Relaxed structures: Fm-3m Ni(111) on P-3m1 Ta2C(0001)

7 cells of Ni(111) on 4 of Ta2C(0001), with [3-1-2] along [11-20]; the film is strained by −4.4% and −4.4% in the plane and +4.8% along its normal. The learned potential PET-MAD placed the film on the substrate, for up to three pairs of terminations. DFT then relaxed up to 6 Å on each side of the interface, with the rest of the substrate held and the rest of the film rigid, and the same atoms of each slab alone.

The interface (C12Ni42Ta24), relaxed in r2SCAN+rVV10:
78
Lattice="6.2052 0 0 -3.1026 5.3739 0 0 0 38.4" pbc="T T F"
Ta 1.552 0.9 6.683
Ta 4.655 0.9 6.683
Ta 0.001 3.587 6.683
Ta 3.104 3.587 6.683
C 0.005 0.004 7.95
C 3.107 0.004 7.95
C -1.547 2.691 7.95
C 1.556 2.691 7.95
Ta 0.005 1.795 9.195
Ta 3.108 1.795 9.195
Ta -1.546 4.482 9.195
Ta 1.556 4.482 9.195
Ta 1.551 0.896 11.611
Ta 4.654 0.896 11.611
Ta 0 3.583 11.611
Ta 3.103 3.583 11.611
C 0 0 12.863
C 3.103 0 12.863
C -1.551 2.687 12.863
C 1.551 2.687 12.863
Ta 0 1.791 14.115
Ta 3.103 1.791 14.115
Ta -1.551 4.478 14.115
Ta 1.551 4.478 14.115
Ta -0.003 3.587 16.55
Ta 3.1 3.582 16.549
Ta 1.55 0.897 16.562
Ta 4.654 0.898 16.55
C 0.001 0.011 17.797
C 3.092 0 17.798
C -1.553 2.689 17.773
C 1.556 2.682 17.798
Ta 1.548 4.481 19.021
Ta -0.011 1.826 19.062
Ta 3.133 1.785 19.064
Ta -1.578 4.457 19.062
Ni 4.657 2.679 21.137
Ni 4.216 0.408 21.157
Ni 0.639 3.433 21.155
Ni 2.909 4.195 21.153
Ni 0.23 1.094 21.371
Ni 2.395 1.928 21.376
Ni -1.066 5.01 21.375
Ni 5.094 1.402 23.33
Ni 3.332 2.942 23.331
Ni -0.659 3.697 23.332
Ni 1.555 4.472 23.265
Ni 2.896 0.645 23.386
Ni 1.095 2.173 23.385
Ni -2.43 5.223 23.386
Ni 5.54 0.122 25.386
Ni 1.555 0.893 25.415
Ni 3.774 1.663 25.403
Ni -0.221 2.428 25.404
Ni 1.999 3.201 25.385
Ni -1.989 3.959 25.403
Ni 0.23 4.728 25.386
Ni 4.215 0.386 27.448
Ni 0.226 1.153 27.448
Ni 2.442 1.921 27.448
Ni -1.547 2.689 27.448
Ni 0.669 3.457 27.448
Ni 2.885 4.224 27.448
Ni -1.104 4.992 27.448
Ni 2.885 0.642 29.548
Ni 5.101 1.409 29.548
Ni 1.112 2.177 29.548
Ni 3.328 2.945 29.548
Ni -0.661 3.712 29.548
Ni 1.556 4.48 29.548
Ni -2.434 5.248 29.548
Ni 5.545 0.13 31.647
Ni 1.555 0.898 31.647
Ni 3.772 1.665 31.647
Ni -0.217 2.433 31.647
Ni 1.999 3.201 31.647
Ni -1.99 3.968 31.647
Ni 0.226 4.736 31.647

The strained slab of Fm-3m Ni(111) alone (Ni42), relaxed in r2SCAN+rVV10:
42
Lattice="6.2052 0 0 -3.1026 5.3739 0 0 0 24" pbc="T T F"
Ni 4.211 0.373 6.892
Ni 0.222 1.141 6.892
Ni 2.438 1.909 6.892
Ni 4.654 2.676 6.892
Ni 0.665 3.444 6.892
Ni 2.881 4.212 6.892
Ni -1.108 4.98 6.892
Ni 2.885 0.632 8.933
Ni 5.101 1.4 8.933
Ni 1.112 2.168 8.933
Ni 3.328 2.935 8.933
Ni -0.661 3.703 8.933
Ni 1.555 4.471 8.933
Ni -2.434 5.238 8.933
Ni 5.545 0.12 10.99
Ni 1.555 0.888 10.99
Ni 3.772 1.656 10.99
Ni -0.217 2.423 10.99
Ni 1.999 3.191 10.99
Ni -1.99 3.959 10.99
Ni 0.226 4.726 10.99
Ni 4.214 0.378 13.05
Ni 0.225 1.146 13.05
Ni 2.441 1.914 13.05
Ni -1.548 2.681 13.05
Ni 0.668 3.449 13.05
Ni 2.884 4.217 13.05
Ni -1.105 4.984 13.05
Ni 2.884 0.634 15.149
Ni 5.101 1.402 15.149
Ni 1.111 2.17 15.149
Ni 3.328 2.937 15.149
Ni -0.661 3.705 15.149
Ni 1.555 4.473 15.149
Ni -2.434 5.24 15.149
Ni 5.544 0.122 17.249
Ni 1.555 0.89 17.249
Ni 3.771 1.658 17.249
Ni -0.218 2.425 17.249
Ni 1.998 3.193 17.249
Ni -1.991 3.961 17.249
Ni 0.225 4.729 17.249
